Relaxed structures from a DFT study of an adlayer of PtCp on Si-terminated PtSi(011) (axes b < a < c)

They can include metastable forms and reference structures, such as a clean host or a free molecule. Learned potentials proposed many of the starting structures, and made any amorphous part.

A slab (C5H5Pt49Si48), relaxed in rev-vdW-DF2 with the first 48 atoms held:
107
Lattice="13.2958 0 0 -5.9615 11.8844 0 0 0 27.5" pbc="T T F"
Si 6.135 1.099 6
Si 12.101 1.52 6
Si 1.321 4.07 6
Si 7.286 4.491 6
Si -3.494 7.041 6
Si 2.472 7.462 6
Si 4.988 10.012 6
Si -2.342 10.433 6
Pt 3.877 0.831 6.859
Pt 8.06 2.352 6.859
Pt -0.938 3.802 6.859
Pt 3.245 5.323 6.859
Pt 7.544 6.773 6.859
Pt -1.569 8.294 6.859
Pt 2.729 9.744 6.859
Pt 6.912 11.265 6.859
Pt 10.164 0.376 7.21
Pt 1.167 1.826 7.21
Pt 5.35 3.347 7.21
Pt 9.648 4.797 7.21
Pt 0.535 6.318 7.21
Pt 4.834 7.768 7.21
Pt -4.279 9.289 7.21
Pt 0.019 10.739 7.21
Si 7.906 0.108 8.069
Si 10.422 2.658 8.069
Si 3.091 3.079 8.069
Si 5.607 5.629 8.069
Si -1.723 6.051 8.069
Si 0.793 8.601 8.069
Si 6.758 9.022 8.069
Si -4.021 11.572 8.069
Si 4.608 0.151 9.099
Si 7.124 2.701 9.099
Si -0.206 3.122 9.099
Si 2.31 5.672 9.099
Si 8.275 6.093 9.099
Si -2.505 8.643 9.099
Si 3.461 9.065 9.099
Si 5.977 11.615 9.099
Pt 0.567 0.984 9.958
Pt 4.866 2.433 9.958
Pt 9.049 3.955 9.958
Pt 0.051 5.405 9.958
Pt 4.234 6.926 9.958
Pt 8.533 8.376 9.958
Pt -0.58 9.897 9.958
Pt 3.719 11.347 9.958
Pt 11.155 1.953 10.235
Pt 6.947 0.469 10.255
Pt 2.148 3.445 10.266
Pt 6.362 4.94 10.264
Pt -2.686 6.402 10.283
Pt 1.545 7.903 10.281
Pt 5.805 9.392 10.266
Pt -3.266 10.887 10.267
Si 2.85 1.3 11.129
Si 8.918 1.641 11.117
Si -1.936 4.254 11.069
Si 4.137 4.612 11.135
Si 6.496 7.248 11.124
Si -0.693 7.602 11.099
Si 1.702 10.217 11.125
Si 7.798 10.551 11.125
Si -0.388 1.208 12.283
Si 5.551 1.681 12.3
Si 8.03 4.242 12.282
Si 0.775 4.605 12.27
Si 3.235 7.171 12.301
Si 9.17 7.645 12.275
Si -1.554 10.188 12.284
Si 4.382 10.553 12.29
Pt 10.55 0.983 13.022
Pt 10.013 5.495 13.004
Pt 5.207 8.385 13.048
Pt 0.426 11.397 13.048
Pt 1.595 2.421 13.059
Pt -1.176 3.368 13.132
Pt 5.734 3.975 13.073
Pt 0.903 6.909 13.101
Pt -3.889 9.927 13.053
Pt 3.61 0.447 13.212
Pt 3.043 4.884 13.224
Pt 7.226 6.409 13.212
Pt -1.784 7.916 13.178
Pt 2.417 9.333 13.207
Pt 6.695 10.822 13.211
Pt 7.867 1.946 13.258
Si 9.834 3.168 13.994
Si -1.018 5.704 13.977
Si 1.313 0.181 14.177
Si 3.843 2.733 14.205
Si 4.963 6.145 14.205
Si 7.491 8.686 14.192
Si 0.148 9.139 14.181
Si 2.678 11.628 14.159
Pt 10.878 4.596 15.538
H 9.023 6.476 17.164
C 9.793 5.729 17.341
H 8.62 3.811 17.411
C 9.582 4.316 17.442
C -2.105 5.973 17.442
H -1.621 6.945 17.386
C 10.86 3.683 17.635
C -1.439 4.709 17.62
H -0.37 4.563 17.747
H 11.035 2.621 17.78

A slab (C5H5Pt49Si48), relaxed in rev-vdW-DF2 with the first 48 atoms held:
107
Lattice="13.2958 0 0 -5.9615 11.8844 0 0 0 27.5" pbc="T T F"
Si 6.135 1.099 6
Si 12.101 1.52 6
Si 1.321 4.07 6
Si 7.286 4.491 6
Si -3.494 7.041 6
Si 2.472 7.462 6
Si 4.988 10.012 6
Si -2.342 10.433 6
Pt 3.877 0.831 6.859
Pt 8.06 2.352 6.859
Pt -0.938 3.802 6.859
Pt 3.245 5.323 6.859
Pt 7.544 6.773 6.859
Pt -1.569 8.294 6.859
Pt 2.729 9.744 6.859
Pt 6.912 11.265 6.859
Pt 10.164 0.376 7.21
Pt 1.167 1.826 7.21
Pt 5.35 3.347 7.21
Pt 9.648 4.797 7.21
Pt 0.535 6.318 7.21
Pt 4.834 7.768 7.21
Pt -4.279 9.289 7.21
Pt 0.019 10.739 7.21
Si 7.906 0.108 8.069
Si 10.422 2.658 8.069
Si 3.091 3.079 8.069
Si 5.607 5.629 8.069
Si -1.723 6.051 8.069
Si 0.793 8.601 8.069
Si 6.758 9.022 8.069
Si -4.021 11.572 8.069
Si 4.608 0.151 9.099
Si 7.124 2.701 9.099
Si -0.206 3.122 9.099
Si 2.31 5.672 9.099
Si 8.275 6.093 9.099
Si -2.505 8.643 9.099
Si 3.461 9.065 9.099
Si 5.977 11.615 9.099
Pt 0.567 0.984 9.958
Pt 4.866 2.433 9.958
Pt 9.049 3.955 9.958
Pt 0.051 5.405 9.958
Pt 4.234 6.926 9.958
Pt 8.533 8.376 9.958
Pt -0.58 9.897 9.958
Pt 3.719 11.347 9.958
Pt 5.8 9.361 10.235
Pt 6.955 0.477 10.267
Pt 11.171 1.979 10.266
Pt 2.131 3.439 10.281
Pt 6.359 4.934 10.255
Pt -2.678 6.416 10.264
Pt 1.551 7.914 10.266
Pt -3.276 10.868 10.283
Si 2.865 1.304 11.099
Si 8.94 1.645 11.129
Si -1.973 4.28 11.135
Si 4.128 4.616 11.125
Si 6.524 7.221 11.117
Si -0.674 7.571 11.124
Si 1.694 10.215 11.125
Si 7.764 10.575 11.069
Si -0.472 1.272 12.27
Si 5.563 1.694 12.284
Si 8.069 4.23 12.3
Si 0.718 4.622 12.301
Si 3.228 7.163 12.29
Si 9.246 7.594 12.282
Si -1.519 10.139 12.275
Si 4.348 10.594 12.283
Pt 5.755 4.005 13.048
Pt 0.92 6.928 13.048
Pt 5.204 8.385 13.022
Pt -3.819 9.929 13.004
Pt 10.504 1.025 13.059
Pt 1.53 2.42 13.101
Pt 10.037 5.422 13.073
Pt 6.632 10.858 13.132
Pt 0.414 11.374 13.053
Pt 3.635 0.47 13.178
Pt 7.836 1.941 13.212
Pt -1.24 3.425 13.224
Pt 3.018 4.86 13.207
Pt -1.752 7.847 13.212
Pt 2.431 9.351 13.211
Pt 7.267 6.419 13.258
Si 1.314 0.162 13.976
Si 7.478 8.725 13.995
Si 3.862 2.745 14.181
Si 9.775 3.175 14.205
Si -0.973 5.706 14.205
Si 4.952 6.122 14.159
Si 0.165 9.105 14.192
Si 2.667 11.654 14.177
Pt -5.009 10.297 15.538
H -2.473 9.554 17.163
C -3.496 9.876 17.341
H 2.644 0.226 17.39
H 8.668 7.934 17.405
C 8.656 9.021 17.438
C -3.944 11.223 17.444
C 7.492 9.846 17.634
C -5.373 11.21 17.621
H -0.047 0.197 17.75
H 6.474 9.496 17.778

A slab (C5H5Pt49Si48), relaxed in rev-vdW-DF2 with the first 48 atoms held:
107
Lattice="13.2958 0 0 -5.9615 11.8844 0 0 0 27.5" pbc="T T F"
Si 6.135 1.099 6
Si 12.101 1.52 6
Si 1.321 4.07 6
Si 7.286 4.491 6
Si -3.494 7.041 6
Si 2.472 7.462 6
Si 4.988 10.012 6
Si -2.342 10.433 6
Pt 3.877 0.831 6.859
Pt 8.06 2.352 6.859
Pt -0.938 3.802 6.859
Pt 3.245 5.323 6.859
Pt 7.544 6.773 6.859
Pt -1.569 8.294 6.859
Pt 2.729 9.744 6.859
Pt 6.912 11.265 6.859
Pt 10.164 0.376 7.21
Pt 1.167 1.826 7.21
Pt 5.35 3.347 7.21
Pt 9.648 4.797 7.21
Pt 0.535 6.318 7.21
Pt 4.834 7.768 7.21
Pt -4.279 9.289 7.21
Pt 0.019 10.739 7.21
Si 7.906 0.108 8.069
Si 10.422 2.658 8.069
Si 3.091 3.079 8.069
Si 5.607 5.629 8.069
Si -1.723 6.051 8.069
Si 0.793 8.601 8.069
Si 6.758 9.022 8.069
Si -4.021 11.572 8.069
Si 4.608 0.151 9.099
Si 7.124 2.701 9.099
Si -0.206 3.122 9.099
Si 2.31 5.672 9.099
Si 8.275 6.093 9.099
Si -2.505 8.643 9.099
Si 3.461 9.065 9.099
Si 5.977 11.615 9.099
Pt 0.567 0.984 9.958
Pt 4.866 2.433 9.958
Pt 9.049 3.955 9.958
Pt 0.051 5.405 9.958
Pt 4.234 6.926 9.958
Pt 8.533 8.376 9.958
Pt -0.58 9.897 9.958
Pt 3.719 11.347 9.958
Pt 5.8 9.361 10.235
Pt 6.955 0.476 10.268
Pt 11.171 1.979 10.266
Pt 2.131 3.439 10.281
Pt 6.359 4.934 10.255
Pt -2.678 6.416 10.264
Pt 1.552 7.914 10.266
Pt -3.276 10.868 10.282
Si 2.865 1.303 11.1
Si 8.94 1.645 11.129
Si -1.973 4.28 11.135
Si 4.128 4.616 11.125
Si 6.523 7.222 11.116
Si -0.674 7.571 11.124
Si 1.694 10.215 11.126
Si 7.764 10.576 11.07
Si -0.471 1.272 12.271
Si 5.563 1.694 12.284
Si 8.069 4.229 12.299
Si 0.719 4.621 12.301
Si 3.228 7.163 12.29
Si 9.246 7.593 12.281
Si -1.518 10.139 12.273
Si 4.349 10.593 12.284
Pt 5.756 4.005 13.048
Pt 0.92 6.928 13.048
Pt 5.204 8.385 13.023
Pt -3.818 9.93 12.996
Pt 10.505 1.024 13.059
Pt 1.53 2.419 13.102
Pt 10.037 5.421 13.073
Pt 6.634 10.857 13.136
Pt 0.414 11.374 13.054
Pt 3.635 0.47 13.178
Pt 7.837 1.941 13.212
Pt -1.239 3.425 13.224
Pt 3.018 4.86 13.206
Pt -1.752 7.847 13.211
Pt 2.43 9.351 13.211
Pt 7.268 6.418 13.258
Si 1.314 0.16 13.98
Si 7.477 8.723 13.995
Si 3.862 2.745 14.181
Si 9.775 3.174 14.204
Si -0.973 5.706 14.205
Si 4.952 6.122 14.16
Si 0.165 9.104 14.193
Si 2.667 11.653 14.177
Pt -4.979 10.275 15.536
H -2.305 9.919 17.077
H 9.16 7.938 17.272
C -3.364 10.049 17.29
H 2.383 0.391 17.442
C -4.336 9.003 17.363
C -4.039 11.29 17.462
C 7.674 9.602 17.619
C -5.438 11.02 17.667
H 6.738 9.072 17.768
H 7.084 11.76 17.85

A slab (C5H5Pt49Si48), relaxed in rev-vdW-DF2 with the first 48 atoms held:
107
Lattice="13.2958 0 0 -5.9615 11.8844 0 0 0 27.5" pbc="T T F"
Si 6.135 1.099 6
Si 12.101 1.52 6
Si 1.321 4.07 6
Si 7.286 4.491 6
Si -3.494 7.041 6
Si 2.472 7.462 6
Si 4.988 10.012 6
Si -2.342 10.433 6
Pt 3.877 0.831 6.859
Pt 8.06 2.352 6.859
Pt -0.938 3.802 6.859
Pt 3.245 5.323 6.859
Pt 7.544 6.773 6.859
Pt -1.569 8.294 6.859
Pt 2.729 9.744 6.859
Pt 6.912 11.265 6.859
Pt 10.164 0.376 7.21
Pt 1.167 1.826 7.21
Pt 5.35 3.347 7.21
Pt 9.648 4.797 7.21
Pt 0.535 6.318 7.21
Pt 4.834 7.768 7.21
Pt -4.279 9.289 7.21
Pt 0.019 10.739 7.21
Si 7.906 0.108 8.069
Si 10.422 2.658 8.069
Si 3.091 3.079 8.069
Si 5.607 5.629 8.069
Si -1.723 6.051 8.069
Si 0.793 8.601 8.069
Si 6.758 9.022 8.069
Si -4.021 11.572 8.069
Si 4.608 0.151 9.099
Si 7.124 2.701 9.099
Si -0.206 3.122 9.099
Si 2.31 5.672 9.099
Si 8.275 6.093 9.099
Si -2.505 8.643 9.099
Si 3.461 9.065 9.099
Si 5.977 11.615 9.099
Pt 0.567 0.984 9.958
Pt 4.866 2.433 9.958
Pt 9.049 3.955 9.958
Pt 0.051 5.405 9.958
Pt 4.234 6.926 9.958
Pt 8.533 8.376 9.958
Pt -0.58 9.897 9.958
Pt 3.719 11.347 9.958
Pt 6.34 4.925 10.235
Pt 6.952 0.479 10.266
Pt 11.177 1.974 10.267
Pt 2.132 3.44 10.255
Pt -2.666 6.416 10.266
Pt 1.548 7.911 10.264
Pt 5.795 9.373 10.284
Pt -3.27 10.874 10.281
Si 2.849 1.303 11.125
Si 8.945 1.637 11.125
Si -1.964 4.272 11.129
Si 4.103 4.612 11.116
Si 6.545 7.225 11.069
Si -0.677 7.583 11.135
Si 1.682 10.22 11.124
Si 7.788 10.573 11.1
Si -0.407 1.275 12.284
Si 5.529 1.64 12.29
Si 8.094 4.179 12.283
Si 0.736 4.652 12.3
Si 3.216 7.213 12.282
Si 9.257 7.576 12.27
Si -1.579 10.142 12.301
Si 4.356 10.616 12.275
Pt 1.573 2.483 13.048
Pt 5.736 3.954 13.021
Pt 5.199 8.466 13.005
Pt 0.392 11.356 13.048
Pt 10.554 1.014 13.053
Pt 10.076 5.392 13.059
Pt 7.306 6.339 13.132
Pt 0.919 6.946 13.073
Pt -3.911 9.88 13.101
Pt 3.564 0.419 13.207
Pt 7.842 1.908 13.211
Pt -1.205 3.418 13.212
Pt -1.771 7.855 13.224
Pt 2.411 9.38 13.212
Pt 6.698 10.887 13.178
Pt 3.052 4.917 13.258
Si 5.019 6.139 13.993
Si 7.463 8.675 13.977
Si 1.296 0.226 14.181
Si 3.825 2.714 14.159
Si 9.794 3.152 14.177
Si -0.972 5.704 14.205
Si 0.148 9.116 14.205
Si 2.676 11.658 14.192
Pt 6.068 7.561 15.539
H 4.24 9.452 17.183
H 3.803 6.791 17.409
C 4.772 7.282 17.442
C 5 8.694 17.353
H 6.898 9.886 17.403
C 6.402 8.92 17.452
C 6.043 6.632 17.628
C 7.052 7.646 17.619
H 8.12 7.485 17.743
H 6.205 5.567 17.764

A slab (C5H5Pt49Si48), relaxed in rev-vdW-DF2 with the first 48 atoms held:
107
Lattice="13.2958 0 0 -5.9615 11.8844 0 0 0 27.5" pbc="T T F"
Si 6.135 1.099 6
Si 12.101 1.52 6
Si 1.321 4.07 6
Si 7.286 4.491 6
Si -3.494 7.041 6
Si 2.472 7.462 6
Si 4.988 10.012 6
Si -2.342 10.433 6
Pt 3.877 0.831 6.859
Pt 8.06 2.352 6.859
Pt -0.938 3.802 6.859
Pt 3.245 5.323 6.859
Pt 7.544 6.773 6.859
Pt -1.569 8.294 6.859
Pt 2.729 9.744 6.859
Pt 6.912 11.265 6.859
Pt 10.164 0.376 7.21
Pt 1.167 1.826 7.21
Pt 5.35 3.347 7.21
Pt 9.648 4.797 7.21
Pt 0.535 6.318 7.21
Pt 4.834 7.768 7.21
Pt -4.279 9.289 7.21
Pt 0.019 10.739 7.21
Si 7.906 0.108 8.069
Si 10.422 2.658 8.069
Si 3.091 3.079 8.069
Si 5.607 5.629 8.069
Si -1.723 6.051 8.069
Si 0.793 8.601 8.069
Si 6.758 9.022 8.069
Si -4.021 11.572 8.069
Si 4.608 0.151 9.099
Si 7.124 2.701 9.099
Si -0.206 3.122 9.099
Si 2.31 5.672 9.099
Si 8.275 6.093 9.099
Si -2.505 8.643 9.099
Si 3.461 9.065 9.099
Si 5.977 11.615 9.099
Pt 0.567 0.984 9.958
Pt 4.866 2.433 9.958
Pt 9.049 3.955 9.958
Pt 0.051 5.405 9.958
Pt 4.234 6.926 9.958
Pt 8.533 8.376 9.958
Pt -0.58 9.897 9.958
Pt 3.719 11.347 9.958
Pt 11.155 1.953 10.235
Pt 6.947 0.469 10.255
Pt 2.148 3.445 10.266
Pt 6.362 4.939 10.264
Pt -2.686 6.402 10.281
Pt 1.545 7.903 10.281
Pt 5.805 9.392 10.266
Pt -3.266 10.887 10.268
Si 2.85 1.301 11.129
Si 8.918 1.641 11.117
Si -1.935 4.254 11.07
Si 4.136 4.613 11.135
Si 6.495 7.249 11.123
Si -0.693 7.601 11.1
Si 1.702 10.217 11.125
Si 7.798 10.551 11.126
Si -0.39 1.21 12.284
Si 5.55 1.681 12.299
Si 8.029 4.241 12.281
Si 0.774 4.606 12.271
Si 3.234 7.172 12.302
Si 9.169 7.647 12.272
Si -1.554 10.189 12.284
Si 4.382 10.555 12.291
Pt 10.549 0.985 13.024
Pt 10.014 5.497 12.989
Pt 5.206 8.386 13.049
Pt 0.426 11.398 13.048
Pt 1.592 2.422 13.059
Pt -1.179 3.372 13.138
Pt 5.733 3.975 13.074
Pt 0.902 6.909 13.102
Pt -3.888 9.927 13.054
Pt 3.608 0.448 13.212
Pt 3.043 4.885 13.224
Pt 7.225 6.409 13.21
Pt -1.783 7.917 13.178
Pt 2.417 9.334 13.207
Pt 6.695 10.822 13.211
Pt 7.866 1.947 13.259
Si 9.832 3.168 14
Si -1.021 5.703 13.981
Si 1.312 0.182 14.177
Si 3.841 2.733 14.204
Si 4.963 6.146 14.206
Si 7.49 8.686 14.193
Si 0.148 9.14 14.181
Si 2.678 11.629 14.16
Pt 10.816 4.637 15.534
H 9.403 6.988 16.992
H 8.288 4.534 17.199
C 9.929 6.069 17.238
C 9.343 4.767 17.318
H -1.238 6.743 17.438
C -1.965 5.934 17.452
C 10.39 3.822 17.62
C -1.674 4.546 17.691
H 10.261 2.756 17.787
H -0.697 4.126 17.911

A slab (C10H10Pt50Si48), relaxed in rev-vdW-DF2 with the first 48 atoms held:
118
Lattice="13.2958 0 0 -5.9615 11.8844 0 0 0 27.5" pbc="T T F"
Si 6.135 1.099 6
Si 12.101 1.52 6
Si 1.321 4.07 6
Si 7.286 4.491 6
Si -3.494 7.041 6
Si 2.472 7.462 6
Si 4.988 10.012 6
Si -2.342 10.433 6
Pt 3.877 0.831 6.859
Pt 8.06 2.352 6.859
Pt -0.938 3.802 6.859
Pt 3.245 5.323 6.859
Pt 7.544 6.773 6.859
Pt -1.569 8.294 6.859
Pt 2.729 9.744 6.859
Pt 6.912 11.265 6.859
Pt 10.164 0.376 7.21
Pt 1.167 1.826 7.21
Pt 5.35 3.347 7.21
Pt 9.648 4.797 7.21
Pt 0.535 6.318 7.21
Pt 4.834 7.768 7.21
Pt -4.279 9.289 7.21
Pt 0.019 10.739 7.21
Si 7.906 0.108 8.069
Si 10.422 2.658 8.069
Si 3.091 3.079 8.069
Si 5.607 5.629 8.069
Si -1.723 6.051 8.069
Si 0.793 8.601 8.069
Si 6.758 9.022 8.069
Si -4.021 11.572 8.069
Si 4.608 0.151 9.099
Si 7.124 2.701 9.099
Si -0.206 3.122 9.099
Si 2.31 5.672 9.099
Si 8.275 6.093 9.099
Si -2.505 8.643 9.099
Si 3.461 9.065 9.099
Si 5.977 11.615 9.099
Pt 0.567 0.984 9.958
Pt 4.866 2.433 9.958
Pt 9.049 3.955 9.958
Pt 0.051 5.405 9.958
Pt 4.234 6.926 9.958
Pt 8.533 8.376 9.958
Pt -0.58 9.897 9.958
Pt 3.719 11.347 9.958
Pt 6.953 0.474 10.269
Pt 11.176 1.98 10.267
Pt 2.123 3.412 10.252
Pt 6.354 4.921 10.274
Pt -2.676 6.417 10.269
Pt 1.547 7.922 10.267
Pt 5.79 9.354 10.251
Pt -3.275 10.863 10.274
Si 2.876 1.283 11.095
Si 8.951 1.632 11.133
Si -1.977 4.278 11.144
Si 4.098 4.637 11.069
Si 6.543 7.226 11.095
Si -0.678 7.574 11.133
Si 1.69 10.22 11.144
Si 7.765 10.579 11.068
Si -0.475 1.273 12.274
Si 5.606 1.694 12.276
Si 8.133 4.222 12.282
Si 0.672 4.658 12.296
Si 3.192 7.215 12.274
Si 9.273 7.635 12.276
Si -1.496 10.164 12.282
Si 4.338 10.601 12.295
Pt 5.839 4.037 12.992
Pt -3.79 9.979 12.992
Pt 10.52 1.025 13.07
Pt 1.521 2.433 13.084
Pt 2.957 4.906 13.13
Pt 10.049 5.448 13.082
Pt 0.891 6.967 13.07
Pt 5.188 8.377 13.082
Pt 6.623 10.849 13.126
Pt 0.42 11.39 13.082
Pt 3.658 0.518 13.237
Pt 7.874 1.94 13.223
Pt -1.241 3.435 13.244
Pt 7.325 6.462 13.238
Pt -1.755 7.882 13.223
Pt 2.426 9.377 13.244
Si 1.309 0.167 13.984
Si 3.839 2.815 14.005
Si 4.974 6.111 13.98
Si 7.506 8.76 14.004
Si 9.787 3.188 14.238
Si -0.979 5.728 14.23
Si 0.159 9.13 14.238
Si 2.688 11.67 14.23
Pt 4.74 4.322 15.544
Pt -4.885 10.267 15.546
H 7.518 4.045 17.042
H -2.186 9.56 17.05
H 5.756 2.011 17.236
C 6.463 4.142 17.288
H 9.02 7.871 17.315
C -3.207 9.846 17.294
H 2.87 0.191 17.395
C 5.523 3.067 17.35
C -4.322 8.955 17.391
C 5.755 5.355 17.483
H 6.181 6.355 17.457
C -3.688 11.169 17.457
C 4.223 3.623 17.638
C 4.366 5.045 17.699
C 7.794 9.736 17.662
C -5.11 11.113 17.678
H 3.307 3.065 17.81
H 0.198 0.075 17.869
H 3.575 5.758 17.912
H 6.795 9.354 17.851

A slab (C10H10Pt50Si48), relaxed in rev-vdW-DF2 with the first 48 atoms held:
118
Lattice="13.2958 0 0 -5.9615 11.8844 0 0 0 27.5" pbc="T T F"
Si 6.135 1.099 6
Si 12.101 1.52 6
Si 1.321 4.07 6
Si 7.286 4.491 6
Si -3.494 7.041 6
Si 2.472 7.462 6
Si 4.988 10.012 6
Si -2.342 10.433 6
Pt 3.877 0.831 6.859
Pt 8.06 2.352 6.859
Pt -0.938 3.802 6.859
Pt 3.245 5.323 6.859
Pt 7.544 6.773 6.859
Pt -1.569 8.294 6.859
Pt 2.729 9.744 6.859
Pt 6.912 11.265 6.859
Pt 10.164 0.376 7.21
Pt 1.167 1.826 7.21
Pt 5.35 3.347 7.21
Pt 9.648 4.797 7.21
Pt 0.535 6.318 7.21
Pt 4.834 7.768 7.21
Pt -4.279 9.289 7.21
Pt 0.019 10.739 7.21
Si 7.906 0.108 8.069
Si 10.422 2.658 8.069
Si 3.091 3.079 8.069
Si 5.607 5.629 8.069
Si -1.723 6.051 8.069
Si 0.793 8.601 8.069
Si 6.758 9.022 8.069
Si -4.021 11.572 8.069
Si 4.608 0.151 9.099
Si 7.124 2.701 9.099
Si -0.206 3.122 9.099
Si 2.31 5.672 9.099
Si 8.275 6.093 9.099
Si -2.505 8.643 9.099
Si 3.461 9.065 9.099
Si 5.977 11.615 9.099
Pt 0.567 0.984 9.958
Pt 4.866 2.433 9.958
Pt 9.049 3.955 9.958
Pt 0.051 5.405 9.958
Pt 4.234 6.926 9.958
Pt 8.533 8.376 9.958
Pt -0.58 9.897 9.958
Pt 3.719 11.347 9.958
Pt 6.953 0.474 10.269
Pt 11.176 1.98 10.267
Pt 2.123 3.412 10.252
Pt 6.354 4.922 10.275
Pt -2.676 6.417 10.269
Pt 1.547 7.922 10.267
Pt 5.79 9.354 10.251
Pt -3.274 10.863 10.274
Si 2.876 1.283 11.095
Si 8.951 1.632 11.133
Si -1.977 4.278 11.144
Si 4.098 4.637 11.069
Si 6.543 7.226 11.097
Si -0.677 7.574 11.133
Si 1.69 10.22 11.144
Si 7.765 10.579 11.067
Si -0.474 1.272 12.275
Si 5.607 1.694 12.276
Si 8.132 4.223 12.282
Si 0.672 4.657 12.296
Si 3.193 7.215 12.274
Si 9.272 7.635 12.276
Si -1.496 10.164 12.281
Si 4.338 10.6 12.295
Pt 5.839 4.037 12.993
Pt -3.791 9.979 12.988
Pt 10.52 1.024 13.07
Pt 1.521 2.431 13.084
Pt 2.957 4.906 13.13
Pt 10.049 5.447 13.083
Pt 0.891 6.966 13.07
Pt 5.189 8.376 13.084
Pt 6.624 10.849 13.125
Pt 0.42 11.389 13.082
Pt 3.658 0.517 13.236
Pt 7.874 1.939 13.223
Pt -1.241 3.435 13.244
Pt 7.325 6.462 13.239
Pt -1.755 7.882 13.221
Pt 2.426 9.377 13.244
Si 1.308 0.165 13.987
Si 3.838 2.813 14.003
Si 4.975 6.111 13.981
Si 7.506 8.761 14.009
Si 9.787 3.188 14.238
Si -0.979 5.728 14.229
Si 0.159 9.13 14.238
Si 2.688 11.67 14.229
Pt 4.73 4.323 15.544
Pt -4.862 10.258 15.547
H -2.124 9.58 17.004
H 7.495 4.091 17.066
H 5.769 2.025 17.24
C 6.436 4.168 17.302
H 9.114 7.853 17.277
C -3.146 9.846 17.267
H 2.895 0.192 17.391
C 5.515 3.077 17.355
C -4.245 8.935 17.368
C 5.704 5.368 17.495
H 6.112 6.376 17.475
C -3.647 11.159 17.451
C 4.204 3.608 17.633
C 4.319 5.032 17.699
C 7.863 9.694 17.665
C -5.064 11.076 17.691
H 3.296 3.033 17.794
H 0.233 0.026 17.903
H 3.513 5.731 17.906
H 6.873 9.292 17.866

A slab (C10H10Pt50Si48), relaxed in rev-vdW-DF2 with the first 48 atoms held:
118
Lattice="13.2958 0 0 -5.9615 11.8844 0 0 0 27.5" pbc="T T F"
Si 6.135 1.099 6
Si 12.101 1.52 6
Si 1.321 4.07 6
Si 7.286 4.491 6
Si -3.494 7.041 6
Si 2.472 7.462 6
Si 4.988 10.012 6
Si -2.342 10.433 6
Pt 3.877 0.831 6.859
Pt 8.06 2.352 6.859
Pt -0.938 3.802 6.859
Pt 3.245 5.323 6.859
Pt 7.544 6.773 6.859
Pt -1.569 8.294 6.859
Pt 2.729 9.744 6.859
Pt 6.912 11.265 6.859
Pt 10.164 0.376 7.21
Pt 1.167 1.826 7.21
Pt 5.35 3.347 7.21
Pt 9.648 4.797 7.21
Pt 0.535 6.318 7.21
Pt 4.834 7.768 7.21
Pt -4.279 9.289 7.21
Pt 0.019 10.739 7.21
Si 7.906 0.108 8.069
Si 10.422 2.658 8.069
Si 3.091 3.079 8.069
Si 5.607 5.629 8.069
Si -1.723 6.051 8.069
Si 0.793 8.601 8.069
Si 6.758 9.022 8.069
Si -4.021 11.572 8.069
Si 4.608 0.151 9.099
Si 7.124 2.701 9.099
Si -0.206 3.122 9.099
Si 2.31 5.672 9.099
Si 8.275 6.093 9.099
Si -2.505 8.643 9.099
Si 3.461 9.065 9.099
Si 5.977 11.615 9.099
Pt 0.567 0.984 9.958
Pt 4.866 2.433 9.958
Pt 9.049 3.955 9.958
Pt 0.051 5.405 9.958
Pt 4.234 6.926 9.958
Pt 8.533 8.376 9.958
Pt -0.58 9.897 9.958
Pt 3.719 11.347 9.958
Pt 6.953 0.474 10.269
Pt 11.176 1.98 10.267
Pt 2.123 3.412 10.251
Pt 6.354 4.921 10.274
Pt -2.676 6.417 10.269
Pt 1.547 7.922 10.267
Pt 5.79 9.354 10.251
Pt -3.275 10.864 10.274
Si 2.876 1.284 11.095
Si 8.951 1.632 11.133
Si -1.977 4.278 11.144
Si 4.098 4.637 11.068
Si 6.543 7.226 11.096
Si -0.678 7.574 11.133
Si 1.69 10.22 11.144
Si 7.765 10.579 11.069
Si -0.475 1.274 12.274
Si 5.606 1.693 12.276
Si 8.133 4.223 12.282
Si 0.671 4.658 12.296
Si 3.193 7.215 12.275
Si 9.273 7.636 12.276
Si -1.496 10.165 12.282
Si 4.339 10.6 12.296
Pt 5.839 4.037 12.989
Pt -3.79 9.979 12.992
Pt 10.52 1.025 13.07
Pt 1.521 2.434 13.083
Pt 2.957 4.907 13.127
Pt 10.049 5.448 13.082
Pt 0.892 6.967 13.07
Pt 5.189 8.375 13.084
Pt 6.624 10.849 13.129
Pt 0.42 11.39 13.082
Pt 3.658 0.52 13.237
Pt 7.874 1.94 13.222
Pt -1.241 3.436 13.245
Pt 7.325 6.462 13.238
Pt -1.755 7.882 13.223
Pt 2.427 9.377 13.244
Si 1.308 0.169 13.98
Si 3.839 2.817 14.007
Si 4.975 6.108 13.985
Si 7.506 8.758 14.007
Si 9.787 3.188 14.238
Si -0.979 5.728 14.229
Si 0.159 9.13 14.238
Si 2.689 11.67 14.229
Pt 4.756 4.316 15.545
Pt -4.89 10.269 15.545
H 7.53 3.865 17.024
H -2.135 9.832 17.051
H 5.639 1.953 17.243
C 6.485 4.033 17.279
H 9.264 7.926 17.282
C -3.181 10.004 17.294
H 2.652 0.349 17.423
C 5.476 3.023 17.352
H 6.355 6.259 17.436
C -4.194 8.998 17.374
C 5.861 5.29 17.473
C -3.804 11.266 17.468
C 4.218 3.664 17.646
C 4.456 5.074 17.699
C 7.844 9.645 17.651
C -5.211 11.055 17.686
H 3.269 3.169 17.829
H 6.891 9.155 17.832
H 3.715 5.839 17.915
H 7.344 11.825 17.885
